Relaxed point defects in Zn2TaN3 (Cmc21)

Each is one defect in a periodic cell, named by the atoms that it adds and removes. Nearby atoms may have rearranged, and its site needn't be the most stable one. Unless it was free, the lattice is the bulk crystal's, which may come from another functional.

One interstitial Mg atom (MgN36Ta12Zn24, charge -1, atomic moments summing to 0.7 μB), loosely relaxed in r2SCAN:
73
Lattice="-9.7975 0 0 -4.8988 8.5997 0 0 0 -10.7527" pbc="T T T"
Zn -8.073 0.863 -10.735
Zn -11.476 6.592 -10.729
Zn -8.137 6.622 -10.739
Ta -4.854 6.632 -10.686
Mg -2.007 2.762 -9.847
N -9.856 3.634 -8.933
N -4.911 0.868 -8.805
N -1.594 1.045 -8.751
N -6.439 3.849 -8.772
N -8.158 0.976 -8.716
N -11.352 6.69 -8.707
N -8.248 6.698 -8.716
N -4.934 6.788 -8.667
N -3.227 3.7 -8.606
Ta -4.82 4.765 -8.305
Ta -9.735 1.843 -8.097
Zn -6.553 1.968 -8.055
Zn -8.107 4.786 -8.121
Ta -9.799 7.611 -8.082
Zn -6.612 7.719 -8.056
Zn -11.432 4.835 -7.997
Zn -12.989 7.69 -8.045
Zn -3.332 1.812 -7.841
N -4.862 4.909 -6.186
N -9.775 1.971 -6.122
N -8.229 4.766 -6.105
N -9.8 7.719 -6.101
N -6.439 1.897 -6.033
N -11.349 4.782 -6.014
N -13.061 7.694 -6.027
N -6.518 7.709 -6.044
N -3.332 1.878 -5.894
Ta -4.896 6.781 -5.563
Zn -6.535 3.839 -5.511
Ta -4.919 0.964 -5.353
Ta -9.782 3.845 -5.442
Zn -3.234 3.84 -5.41
Zn -8.105 6.669 -5.403
Zn -1.659 0.941 -5.26
Zn -8.095 0.963 -5.306
Zn -11.489 6.672 -5.33
N -4.903 6.711 -3.595
N -9.791 3.805 -3.488
N -6.5 3.813 -3.493
N -4.909 0.888 -3.366
N -3.3 3.83 -3.377
N -8.239 6.734 -3.379
N -8.227 1.005 -3.274
N -11.374 6.712 -3.301
N -1.553 1.014 -3.236
Ta -4.933 4.799 -2.995
Zn -8.085 4.817 -2.795
Zn -6.578 1.98 -2.675
Zn -11.474 4.778 -2.708
Ta -9.792 7.617 -2.706
Zn -6.55 7.644 -2.705
Zn -13.05 7.675 -2.67
Ta -9.771 1.944 -2.628
Zn -3.19 1.998 -2.613
N -5.105 4.936 -1.108
N -8.118 4.789 -0.77
N -6.484 7.419 -0.682
N -9.789 7.708 -0.717
N -9.809 1.817 -0.604
N -6.429 1.892 -0.641
N -11.396 4.63 -0.612
N -13.113 7.549 -0.631
N -3.272 1.942 -0.545
Ta -9.668 3.839 -0.261
Zn -1.585 0.612 -0.122
Zn -6.503 3.835 -0.07
Zn -3.554 4.266 -0.13
Ta -4.87 0.982 -0.029

One interstitial Mg atom (MgN72Ta24Zn48, charge +2), relaxed in r2SCAN:
145
Lattice="9.7975 5.7332 -5.3764 9.7975 -5.7332 5.3764 0 -11.4663 -5.3764" pbc="T T T"
N 9.73 -2.029 -8.915
N 9.778 -7.701 -8.835
N 13.063 -7.648 -8.792
N 8.184 -4.635 -8.809
N 6.483 -7.603 -8.745
N 11.362 -4.77 -8.737
Zn 11.447 -6.675 -8.069
Zn 8.11 -6.613 -8.095
Ta 9.819 -3.846 -8.108
N 14.585 -6.591 -6.286
N 13.183 -9.571 -6.052
N 3.327 -9.55 -6.068
N 6.494 -9.537 -6.053
N 9.819 -9.47 -6.135
N 8.251 -6.67 -6.074
N 4.925 -6.612 -6.139
N 9.804 -3.749 -6.136
N 9.818 1.944 -6.14
N 16.358 -9.538 -5.996
N 11.378 -6.707 -6.046
N 13.139 -3.832 -6.047
N 8.238 -0.974 -5.955
N 11.359 -0.991 -6.045
N 6.474 -3.853 -5.899
Zn 18.018 -10.722 -5.529
Ta 4.911 -10.449 -5.484
Ta 14.689 -4.774 -5.456
Zn 1.726 -10.564 -5.385
Zn 8.129 -10.518 -5.407
Zn 11.506 -10.524 -5.398
Ta 14.736 -10.476 -5.432
Zn 3.282 -7.661 -5.389
Zn 13.012 -7.679 -5.375
Zn 6.615 -7.647 -5.387
Ta 9.803 -7.607 -5.439
Ta 4.886 -4.778 -5.37
Zn 11.499 -4.812 -5.377
Ta 9.809 -1.903 -5.39
Zn 13.011 -1.946 -5.377
Zn 11.493 0.906 -5.376
Ta 9.82 3.798 -5.443
Zn 8.146 -4.809 -5.325
Zn 6.567 -1.924 -5.327
Zn 8.123 0.936 -5.337
Mg 17.4 -8.517 -4.449
N 14.689 -10.576 -3.455
N 4.873 -10.517 -3.512
N 9.798 -7.705 -3.455
N 14.712 -4.879 -3.474
N 9.843 -13.457 -3.447
N 13.159 -13.366 -3.378
N 8.235 -10.48 -3.367
N 11.375 -10.474 -3.374
N 3.314 -7.623 -3.361
N 6.469 -7.623 -3.36
N 13.14 -7.633 -3.356
N 4.892 -4.865 -3.391
N 1.565 -4.78 -3.362
N 11.379 -4.767 -3.354
N 18.027 -4.772 -3.362
N 9.81 -1.99 -3.409
N 16.252 -1.923 -3.369
N 4.913 0.882 -3.409
N 14.696 0.873 -3.446
N 11.365 0.97 -3.351
N 6.45 -13.366 -3.257
N 8.244 -4.764 -3.313
N 3.341 -1.907 -3.327
N 6.472 -1.9 -3.299
N 13.129 -1.903 -3.348
N 8.241 0.97 -3.321
N 16.267 -7.664 -3.119
Ta 4.791 -12.39 -2.891
Zn 8.227 -12.369 -2.834
Ta 9.808 -9.564 -2.758
Zn 11.541 -12.364 -2.748
Ta 14.707 -12.442 -2.747
Zn 3.203 -9.508 -2.695
Zn 6.584 -9.521 -2.715
Zn 13.005 -9.516 -2.676
Zn 1.683 -6.659 -2.686
Ta 4.896 -6.733 -2.728
Zn 8.114 -6.667 -2.684
Zn 11.487 -6.663 -2.695
Ta 14.682 -6.709 -2.698
Ta 9.819 -3.854 -2.72
Zn 3.207 -3.805 -2.684
Zn 6.596 -3.8 -2.664
Zn 13.031 -3.808 -2.698
Zn 16.368 -3.813 -2.695
Ta 4.903 -0.983 -2.713
Ta 14.698 -0.996 -2.747
Zn 8.121 -0.928 -2.665
Zn 11.491 -0.924 -2.688
Ta 9.805 1.9 -2.739
Zn 13.009 1.933 -2.707
Zn 6.601 1.96 -2.696
Zn 16.237 -9.628 -2.469
Zn 17.877 -6.56 -2.542
Zn 6.495 -13.318 -1.074
N 9.837 -15.225 -0.777
N 9.797 -9.513 -0.771
N 14.725 -0.86 -0.761
N 11.475 -12.374 -0.72
N 6.477 -9.625 -0.687
N 13.158 -9.559 -0.652
N 8.231 -6.73 -0.66
N 11.367 -6.718 -0.667
N 4.908 -6.645 -0.746
N 14.676 -6.608 -0.711
N 3.337 -3.862 -0.663
N 16.274 -3.868 -0.665
N 9.818 -3.76 -0.737
N 13.147 -3.837 -0.668
N 18.031 -1.086 -0.724
N 1.557 -0.976 -0.685
N 11.385 -0.959 -0.662
N 4.913 -0.886 -0.716
N 8.267 -12.554 -0.629
N 6.477 -3.844 -0.623
N 8.244 -0.973 -0.624
Ta 9.959 -13.346 -0.139
Ta 9.805 -7.646 -0.068
Ta 4.901 -4.779 -0.061
Zn 3.198 -1.958 -0.066
Ta 9.83 -1.892 -0.062
Zn 8.121 -10.587 -0.005
Zn 11.502 -10.496 -0.005
Zn 6.59 -7.714 -0.019
Zn 13.01 -7.67 0.024
Zn 8.135 -4.831 -0.024
Zn 11.508 -4.82 -0.022
Ta 14.7 -4.754 -0.021
Zn 16.368 -1.973 -0.012
Zn 6.599 -1.945 -0.011
Zn 13.028 -1.938 -0.026
N 9.813 -7.742 1.914
N 8.267 -4.805 2.021
N 11.389 -4.777 2.007
Ta 9.803 -9.595 2.628
Zn 8.123 -6.727 2.622
Zn 6.595 -3.908 2.56
Ta 9.832 -3.866 2.604
Zn 11.484 -6.674 2.666
Zn 13.023 -3.792 2.662

One interstitial C atom (CN36Ta12Zn24, charge +2), loosely relaxed in r2SCAN:
73
Lattice="-9.7975 0 0 -4.8988 8.5997 0 0 0 -10.7527" pbc="T T T"
Zn -8.167 1.021 -10.741
Zn -1.69 0.978 -10.736
Zn -6.568 3.796 -10.74
Zn -3.374 3.809 -10.701
Zn -8.137 6.684 -10.726
Ta -9.735 3.975 -10.613
C -10.918 5.581 -9.868
N -11.301 6.43 -8.883
N -4.892 0.773 -8.823
N -4.894 6.572 -8.835
N -8.144 0.855 -8.723
N -1.527 0.94 -8.721
N -6.428 3.798 -8.72
N -3.318 3.753 -8.671
N -8.195 6.69 -8.67
N -9.636 3.601 -8.645
Zn -13.017 7.553 -8.157
Ta -9.713 1.744 -8.05
Zn -3.188 1.834 -8.063
Zn -6.55 1.89 -8.067
Ta -4.874 4.718 -8.101
Ta -9.765 7.537 -8.113
Zn -6.53 7.657 -8.055
Zn -8.03 4.765 -7.99
Zn -11.449 4.427 -7.855
N -9.755 1.917 -6.071
N -4.885 4.828 -6.121
N -13.086 7.599 -6.092
N -9.777 7.662 -6.15
N -6.433 1.893 -6.046
N -3.299 1.86 -6.045
N -8.191 4.743 -5.992
N -6.439 7.631 -6.041
N -11.34 4.734 -5.915
Ta -4.88 0.96 -5.467
Ta -4.883 6.7 -5.462
Zn -8.064 0.91 -5.376
Zn -3.264 3.737 -5.383
Ta -9.734 3.786 -5.413
Zn -6.554 3.768 -5.353
Zn -8.057 6.642 -5.381
Zn -11.469 6.676 -5.414
Zn -1.662 0.916 -5.327
N -4.884 0.925 -3.487
N -4.926 6.63 -3.48
N -8.239 1.072 -3.351
N -9.797 3.798 -3.422
N -8.192 6.703 -3.367
N -1.552 1.011 -3.303
N -3.358 3.824 -3.339
N -6.468 3.857 -3.33
N -11.386 6.768 -3.259
Zn -11.504 4.816 -3.177
Ta -9.716 7.676 -2.815
Zn -13.164 7.778 -2.84
Ta -9.803 1.948 -2.666
Zn -3.207 1.948 -2.664
Zn -6.569 1.956 -2.68
Zn -8.105 4.821 -2.671
Ta -4.911 4.778 -2.742
Zn -6.574 7.7 -2.674
Zn -11.599 6.952 -0.895
N -4.931 4.884 -0.762
N -13.302 7.778 -0.765
N -9.756 7.756 -0.836
N -9.878 2.118 -0.686
N -6.467 1.901 -0.645
N -3.351 1.949 -0.637
N -8.216 4.775 -0.632
N -6.531 7.653 -0.639
N -11.538 5.049 -0.196
Ta -4.902 0.99 -0.053
Ta -4.96 6.746 -0.065

One interstitial C atom (CN36Ta12Zn24, charge +4), loosely relaxed in r2SCAN:
73
Lattice="-9.7975 0 0 -4.8988 8.5997 0 0 0 -10.7527" pbc="T T T"
Ta -4.907 1.013 -10.704
Zn -11.495 6.699 -10.74
C -2.742 2.462 -9.495
N -1.856 1.558 -8.943
N -5.047 0.828 -8.759
N -3.185 3.543 -8.788
N -9.716 3.778 -8.813
N -4.9 6.522 -8.819
N -8.279 6.68 -8.761
N -8.36 0.956 -8.743
N -6.392 3.819 -8.705
N -11.439 6.636 -8.713
Ta -4.79 4.645 -8.192
Ta -9.845 1.974 -8.129
Ta -9.867 7.538 -8.1
Zn -13.044 7.669 -8.054
Zn -6.712 1.918 -8.019
Zn -11.387 4.777 -8.032
Zn -8.067 4.79 -8.049
Zn -6.612 7.258 -7.987
Zn -3.514 1.577 -7.643
N -9.798 1.995 -6.173
N -4.844 4.792 -6.227
N -8.201 4.776 -6.053
N -6.471 7.637 -6.09
N -9.815 7.688 -6.131
N -6.493 1.87 -6.023
N -11.359 4.768 -6.029
N -13.145 7.626 -6.047
N -3.368 1.853 -5.77
Ta -4.898 6.677 -5.499
Zn -8.143 0.909 -5.362
Zn -1.588 0.882 -5.374
Zn -6.575 3.78 -5.41
Zn -3.196 3.847 -5.375
Ta -9.77 3.859 -5.446
Zn -11.513 6.664 -5.365
Zn -8.129 6.669 -5.35
Ta -5.012 0.902 -5.333
N -9.758 3.764 -3.476
N -4.903 6.634 -3.524
N -6.456 3.824 -3.39
N -11.358 6.777 -3.356
N -4.911 0.893 -3.343
N -1.51 0.943 -3.331
N -8.206 0.979 -3.341
N -8.244 6.722 -3.338
Zn -3.172 1.924 -3.234
N -3.299 3.862 -3.229
Ta -9.746 1.915 -2.756
Ta -4.941 4.796 -2.8
Zn -11.351 4.876 -2.806
Zn -6.588 1.954 -2.661
Zn -8.081 4.816 -2.726
Ta -9.789 7.624 -2.669
Zn -6.571 7.633 -2.735
Zn -13.022 7.681 -2.698
N -9.754 2.025 -0.765
Zn -3.161 4.011 -0.774
N -4.942 4.873 -0.805
N -8.161 4.766 -0.691
N -11.235 4.862 -0.73
N -13.146 7.628 -0.662
N -6.477 7.618 -0.676
N -9.765 7.797 -0.67
N -6.428 1.887 -0.613
Zn -1.547 0.885 -0.284
Ta -9.73 3.892 -0.079
Ta -4.908 6.712 -0.064
Zn -8.116 0.924 -0.005
N -3.195 2.16 -0.016
Zn -6.564 3.801 0.001
Zn -8.119 6.663 -0.022

One interstitial C atom (CN36Ta12Zn24), loosely relaxed in r2SCAN:
73
Lattice="-9.7975 0 0 -4.8988 8.5997 0 0 0 -10.7527" pbc="T T T"
C -1.403 1.381 -9.293
N -4.85 0.92 -8.862
N -9.69 3.86 -8.801
N -3.274 3.852 -8.753
N -8.242 6.696 -8.761
N -4.902 6.651 -8.823
N -8.154 1.008 -8.75
N -6.403 3.871 -8.742
N -11.361 6.761 -8.744
N -1.456 0.74 -8.167
Ta -9.624 1.991 -8.075
Zn -6.508 1.967 -8.096
Zn -11.418 4.839 -8.101
Zn -8.06 4.82 -8.056
Ta -4.841 4.784 -8.137
Ta -9.777 7.649 -8.144
Zn -13.002 7.711 -8.064
Zn -3.352 2.02 -8.019
Zn -6.617 7.409 -7.911
N -4.872 4.85 -6.159
N -9.784 7.727 -6.162
N -6.439 1.922 -6.07
N -11.359 4.816 -6.076
N -3.318 1.914 -6.034
N -9.761 2.069 -6.027
N -8.186 4.784 -6.04
N -13.137 7.662 -6.045
N -6.463 7.591 -5.922
Ta -4.898 0.983 -5.45
Zn -8.092 0.965 -5.395
Zn -1.644 0.951 -5.418
Zn -6.562 3.811 -5.375
Zn -3.18 3.835 -5.409
Ta -9.79 3.923 -5.416
Zn -11.494 6.691 -5.385
Ta -4.872 6.696 -5.408
Zn -8.134 6.66 -5.339
N -4.924 0.888 -3.48
N -8.204 0.968 -3.381
N -1.578 0.971 -3.374
N -9.8 3.816 -3.443
N -3.318 3.88 -3.39
N -4.882 6.614 -3.429
N -11.374 6.721 -3.355
N -6.451 3.856 -3.349
N -8.251 6.697 -3.332
Ta -9.778 1.916 -2.842
Zn -3.235 1.968 -2.826
Ta -9.805 7.633 -2.75
Zn -6.583 7.66 -2.758
Zn -6.586 1.951 -2.703
Zn -11.471 4.82 -2.678
Zn -8.109 4.802 -2.674
Ta -4.878 4.76 -2.73
Zn -13.01 7.694 -2.684
N -9.76 1.997 -0.896
N -3.463 1.963 -0.828
N -9.811 7.727 -0.768
N -6.512 1.912 -0.676
N -8.255 4.749 -0.659
N -4.895 4.867 -0.742
N -13.15 7.637 -0.662
N -6.489 7.615 -0.721
N -11.354 4.762 -0.65
Zn -1.799 0.959 -0.396
Ta -4.938 1.003 -0.106
Ta -4.928 6.734 -0.065
Zn -8.168 0.96 -0.043
Ta -9.804 3.809 -0.039
Zn -6.594 3.809 -0.013
Zn -3.218 3.8 -0.038
Zn -11.498 6.664 -0.011
Zn -8.129 6.658 -0.033

One interstitial C atom (CN36Ta12Zn24, charge -2), loosely relaxed in r2SCAN:
73
Lattice="-9.7975 0 0 -4.8988 8.5997 0 0 0 -10.7527" pbc="T T T"
C -9.803 1.791 -10.673
Zn -6.623 3.778 -10.737
Zn -3.214 3.785 -10.739
Zn -11.497 6.66 -10.721
Zn -8.12 6.664 -10.72
Zn -7.961 0.813 -10.512
Zn -1.858 0.819 -10.51
N -4.912 0.903 -8.802
N -4.914 6.622 -8.812
N -6.462 3.849 -8.716
N -3.358 3.839 -8.712
N -9.811 3.888 -8.73
N -11.359 6.725 -8.706
N -8.251 6.721 -8.705
Ta -9.801 1.864 -8.642
N -8.098 0.884 -8.501
N -1.714 0.885 -8.499
Zn -11.495 4.814 -8.077
Zn -8.121 4.816 -8.073
Ta -4.905 4.766 -8.091
Ta -9.799 7.644 -8.086
Zn -6.559 1.97 -7.984
Zn -3.253 1.97 -7.981
Zn -13.003 7.616 -7.965
Zn -6.601 7.614 -7.968
N -9.804 2.027 -6.225
N -11.437 4.818 -6.069
N -8.186 4.812 -6.066
N -4.908 4.839 -6.105
N -9.8 7.733 -6.102
N -6.447 1.928 -5.972
N -3.376 1.924 -5.97
N -13.151 7.598 -5.96
N -6.467 7.605 -5.961
Ta -9.816 3.878 -5.608
Zn -8.187 0.977 -5.524
Zn -1.638 0.979 -5.523
Ta -4.917 0.987 -5.36
Ta -4.916 6.687 -5.365
Zn -6.612 3.817 -5.344
Zn -3.214 3.819 -5.344
Zn -11.487 6.666 -5.333
Zn -8.129 6.667 -5.336
N -9.814 3.875 -3.637
N -8.213 0.93 -3.447
N -4.915 0.891 -3.376
N -1.611 0.94 -3.446
N -4.919 6.596 -3.375
N -6.485 3.842 -3.311
N -3.34 3.837 -3.31
N -11.372 6.719 -3.314
N -8.246 6.714 -3.315
Ta -9.805 1.954 -3.072
Zn -6.664 1.921 -2.67
Zn -3.161 1.925 -2.666
Ta -4.908 4.741 -2.689
Zn -11.466 4.803 -2.691
Zn -8.152 4.804 -2.687
Ta -9.803 7.627 -2.701
Zn -13.018 7.714 -2.671
Zn -6.599 7.717 -2.672
N -9.807 2.25 -1.219
N -11.417 4.791 -0.652
N -4.908 4.846 -0.71
N -9.801 7.714 -0.716
N -6.486 1.883 -0.641
N -3.338 1.878 -0.639
N -8.211 4.792 -0.647
N -13.128 7.616 -0.643
N -6.49 7.625 -0.645
Ta -4.916 0.977 -0.026
Ta -9.819 3.918 -0.016
Ta -4.917 6.721 -0.041

One interstitial C atom (CN36Ta12Zn24, charge -1, atomic moments summing to 0.7 μB), loosely relaxed in r2SCAN:
73
Lattice="-9.7975 0 0 -4.8988 8.5997 0 0 0 -10.7527" pbc="T T T"
Zn -6.615 3.775 -10.736
Zn -3.218 3.779 -10.739
Ta -9.817 3.925 -10.737
Zn -11.487 6.643 -10.732
Zn -8.127 6.652 -10.729
C -9.8 1.765 -10.632
Zn -7.951 0.76 -10.526
Zn -1.877 0.768 -10.529
N -4.914 0.907 -8.812
N -4.914 6.635 -8.814
N -3.358 3.849 -8.713
N -9.816 3.895 -8.698
N -6.466 3.861 -8.715
N -11.364 6.736 -8.717
N -8.249 6.732 -8.715
N -8.103 0.915 -8.526
N -1.71 0.914 -8.532
Ta -9.802 1.88 -8.49
Zn -11.511 4.838 -8.063
Zn -8.114 4.836 -8.059
Ta -4.905 4.775 -8.095
Ta -9.802 7.65 -8.092
Zn -6.545 1.985 -7.985
Zn -3.267 1.982 -7.985
Zn -13.006 7.628 -7.98
Zn -6.601 7.625 -7.982
N -9.802 2.019 -6.268
N -11.425 4.821 -6.057
N -8.197 4.815 -6.054
N -4.906 4.853 -6.108
N -9.803 7.739 -6.108
N -6.449 1.935 -5.974
N -3.369 1.926 -5.976
N -13.149 7.614 -5.977
N -6.469 7.62 -5.978
Ta -9.816 3.873 -5.602
Zn -8.173 0.98 -5.518
Zn -1.644 0.98 -5.518
Ta -4.915 0.991 -5.368
Ta -4.915 6.701 -5.377
Zn -6.607 3.828 -5.343
Zn -3.215 3.826 -5.347
Zn -11.487 6.675 -5.34
Zn -8.132 6.676 -5.343
N -9.814 3.843 -3.628
N -8.221 0.941 -3.431
N -4.916 0.892 -3.383
N -1.598 0.949 -3.432
N -4.917 6.602 -3.388
N -6.483 3.841 -3.311
N -3.34 3.833 -3.314
N -11.372 6.717 -3.32
N -8.244 6.712 -3.321
Ta -9.804 1.937 -3.037
Zn -6.641 1.927 -2.675
Zn -3.18 1.926 -2.673
Ta -4.905 4.745 -2.698
Zn -11.468 4.801 -2.699
Zn -8.15 4.804 -2.691
Ta -9.803 7.625 -2.707
Zn -13.022 7.697 -2.683
Zn -6.593 7.699 -2.686
N -9.81 2.22 -1.142
N -11.408 4.768 -0.655
N -4.909 4.84 -0.715
N -13.127 7.596 -0.658
N -6.489 7.611 -0.661
N -9.802 7.71 -0.722
N -6.5 1.873 -0.639
N -3.331 1.869 -0.64
N -8.22 4.773 -0.647
Ta -4.919 0.975 -0.035
Ta -4.916 6.71 -0.043

One interstitial C atom (CN36Ta12Zn24, charge +3, atomic moments summing to 0.7 μB), loosely relaxed in r2SCAN:
73
Lattice="-9.7975 0 0 -4.8988 8.5997 0 0 0 -10.7527" pbc="T T T"
Ta -4.887 1.02 -10.667
Zn -6.562 3.802 -10.748
Zn -11.471 6.713 -10.734
C -2.75 2.47 -9.554
N -1.846 1.566 -8.974
N -3.25 3.523 -8.807
N -9.74 3.771 -8.8
N -4.91 6.526 -8.818
N -8.277 6.668 -8.755
N -5.045 0.805 -8.708
N -8.365 0.952 -8.747
N -6.417 3.811 -8.709
N -11.433 6.636 -8.709
Ta -4.797 4.613 -8.181
Ta -9.867 1.952 -8.133
Zn -11.445 4.76 -8.056
Zn -8.078 4.782 -8.052
Ta -9.862 7.527 -8.076
Zn -13.052 7.657 -8.068
Zn -6.711 1.909 -8.022
Zn -6.61 7.291 -8.001
Zn -3.449 1.529 -7.66
N -9.807 1.992 -6.157
N -4.846 4.794 -6.205
N -13.144 7.63 -6.052
N -6.474 7.632 -6.084
N -9.816 7.682 -6.1
N -6.495 1.876 -6.02
N -11.366 4.77 -6.038
N -8.206 4.775 -6.05
N -3.359 1.86 -5.766
Ta -9.78 3.859 -5.453
Ta -4.897 6.679 -5.498
Zn -8.143 0.916 -5.366
Zn -1.59 0.882 -5.369
Zn -6.577 3.784 -5.41
Zn -3.2 3.847 -5.379
Zn -11.515 6.664 -5.362
Ta -5.003 0.915 -5.342
Zn -8.127 6.664 -5.346
N -9.762 3.771 -3.48
N -4.902 6.643 -3.524
N -4.91 0.902 -3.355
N -6.465 3.83 -3.385
N -1.511 0.945 -3.324
N -8.2 0.984 -3.34
N -8.24 6.724 -3.33
N -11.356 6.785 -3.349
Zn -3.17 1.934 -3.219
N -3.298 3.875 -3.234
Ta -9.743 1.92 -2.762
Ta -4.944 4.803 -2.806
Zn -11.346 4.885 -2.799
Zn -8.089 4.819 -2.707
Ta -9.783 7.637 -2.669
Zn -6.566 7.636 -2.725
Zn -13.022 7.686 -2.688
Zn -6.578 1.957 -2.647
N -9.739 2.028 -0.778
Zn -3.157 3.993 -0.799
N -4.943 4.875 -0.82
N -8.173 4.764 -0.676
N -11.234 4.87 -0.73
N -13.133 7.631 -0.657
N -6.462 7.616 -0.673
N -9.743 7.81 -0.679
N -6.409 1.893 -0.608
Zn -1.546 0.893 -0.291
N -3.188 2.148 -0.108
Ta -9.744 3.885 -0.063
Ta -4.895 6.708 -0.053
Zn -8.095 0.932 0
Zn -8.113 6.668 -0.013

One interstitial C atom (CN72Ta24Zn48, charge +1, atomic moments summing to 0.7 μB), loosely relaxed in r2SCAN:
145
Lattice="9.7975 5.7332 -5.3764 9.7975 -5.7332 5.3764 0 -11.4663 -5.3764" pbc="T T T"
N 9.8 -7.709 -8.826
N 9.797 -1.979 -8.83
N 6.464 -7.627 -8.728
N 13.144 -7.626 -8.719
N 8.217 -4.755 -8.709
N 11.35 -4.758 -8.729
Zn 8.104 -6.672 -8.054
Zn 11.489 -6.658 -8.066
Ta 9.801 -3.83 -8.104
N 16.209 -9.987 -6.635
N 9.797 -9.486 -6.137
N 4.899 -6.626 -6.107
N 14.727 -6.622 -6.115
N 9.801 -3.754 -6.128
N 9.802 1.965 -6.138
N 3.335 -9.577 -6.034
N 6.464 -9.577 -6.039
N 13.104 -9.593 -6.032
N 8.238 -6.704 -6.04
N 11.385 -6.718 -6.041
N 6.463 -3.84 -6.044
N 13.124 -3.844 -6.048
N 8.242 -0.965 -6.002
N 11.37 -0.974 -6.043
C 16.35 -9.28 -5.628
Zn 11.428 -10.554 -5.373
Ta 14.581 -10.556 -5.384
Zn 1.706 -10.547 -5.382
Ta 4.9 -10.495 -5.426
Zn 8.111 -10.537 -5.385
Zn 3.213 -7.681 -5.381
Zn 6.594 -7.681 -5.385
Zn 13.025 -7.67 -5.351
Ta 9.806 -7.624 -5.437
Ta 4.897 -4.757 -5.429
Zn 8.105 -4.809 -5.384
Zn 11.487 -4.816 -5.386
Ta 14.688 -4.746 -5.424
Zn 6.586 -1.943 -5.381
Ta 9.81 -1.891 -5.423
Zn 13.011 -1.946 -5.394
Zn 8.107 0.936 -5.373
Zn 11.484 0.922 -5.387
Ta 9.81 3.815 -5.433
Zn 18.205 -10.658 -5.289
Zn 16.451 -7.327 -5.191
N 9.797 -13.45 -3.462
N 9.806 -7.713 -3.458
N 14.643 0.87 -3.541
N 6.477 -13.339 -3.389
N 4.895 -10.591 -3.44
N 14.647 -10.616 -3.405
N 8.23 -10.489 -3.356
N 11.358 -10.499 -3.351
N 3.322 -7.639 -3.361
N 6.47 -7.643 -3.366
N 1.562 -4.769 -3.363
N 4.9 -4.847 -3.443
N 8.232 -4.762 -3.357
N 11.371 -4.766 -3.362
N 14.687 -4.826 -3.44
N 18.023 -4.745 -3.352
N 9.809 -1.978 -3.444
N 3.329 -1.89 -3.355
N 6.468 -1.895 -3.351
N 13.134 -1.895 -3.364
N 16.253 -1.876 -3.352
N 4.903 0.896 -3.435
N 8.234 0.981 -3.35
N 11.366 0.972 -3.357
N 13.121 -13.37 -3.339
N 13.141 -7.632 -3.336
N 16.278 -7.558 -3.221
Ta 4.899 -6.726 -2.774
Ta 9.807 -3.844 -2.76
Ta 4.899 -0.973 -2.756
Ta 14.689 -12.47 -2.712
Ta 4.915 -12.447 -2.739
Zn 8.123 -12.387 -2.704
Zn 11.478 -12.395 -2.695
Ta 9.796 -9.571 -2.749
Zn 3.213 -9.529 -2.696
Zn 6.584 -9.528 -2.689
Zn 12.99 -9.521 -2.667
Zn 16.358 -9.507 -2.696
Zn 1.694 -6.657 -2.692
Zn 8.114 -6.67 -2.722
Zn 11.482 -6.66 -2.696
Ta 14.675 -6.672 -2.696
Zn 3.205 -3.79 -2.72
Zn 6.587 -3.792 -2.704
Zn 13.004 -3.785 -2.687
Zn 16.376 -3.778 -2.687
Ta 14.681 -0.966 -2.749
Zn 8.118 -0.922 -2.712
Zn 11.487 -0.924 -2.696
Zn 6.588 1.94 -2.687
Ta 9.802 1.892 -2.747
Zn 13.015 1.933 -2.718
Zn 17.956 -6.62 -2.63
N 9.798 -15.217 -0.785
N 9.814 -9.478 -0.765
N 4.893 -6.646 -0.798
N 9.818 -3.752 -0.78
N 4.889 -0.884 -0.771
N 8.281 -12.36 -0.675
N 11.369 -12.448 -0.664
N 6.456 -9.567 -0.66
N 13.126 -9.572 -0.651
N 8.229 -6.737 -0.696
N 11.362 -6.704 -0.67
N 14.684 -6.605 -0.718
N 3.311 -3.828 -0.694
N 6.47 -3.833 -0.656
N 13.125 -3.842 -0.664
N 16.263 -3.837 -0.663
N 1.566 -0.978 -0.658
N 8.24 -0.96 -0.684
N 11.361 -0.973 -0.669
N 18.032 -0.996 -0.67
N 14.641 -0.924 -0.748
Ta 9.804 -13.349 -0.061
Ta 9.8 -7.623 -0.058
Ta 4.871 -4.774 -0.132
Zn 8.153 -4.834 -0.113
Zn 6.58 -1.896 -0.074
Ta 9.793 -1.892 -0.074
Zn 8.133 -10.469 0
Zn 11.483 -10.544 -0.009
Zn 6.577 -7.667 -0.012
Zn 13 -7.674 0
Zn 11.491 -4.814 -0.012
Ta 14.693 -4.742 -0.037
Zn 12.979 -1.966 0.012
Zn 3.22 -1.942 -0.006
Zn 16.367 -1.943 -0.002
N 9.804 -7.715 1.928
N 8.313 -4.808 1.92
N 11.39 -4.764 2.019
Zn 6.621 -3.823 2.15
Ta 9.803 -9.573 2.63
Ta 9.82 -3.849 2.599
Zn 8.122 -6.666 2.667
Zn 11.485 -6.662 2.686
Zn 13.022 -3.799 2.694
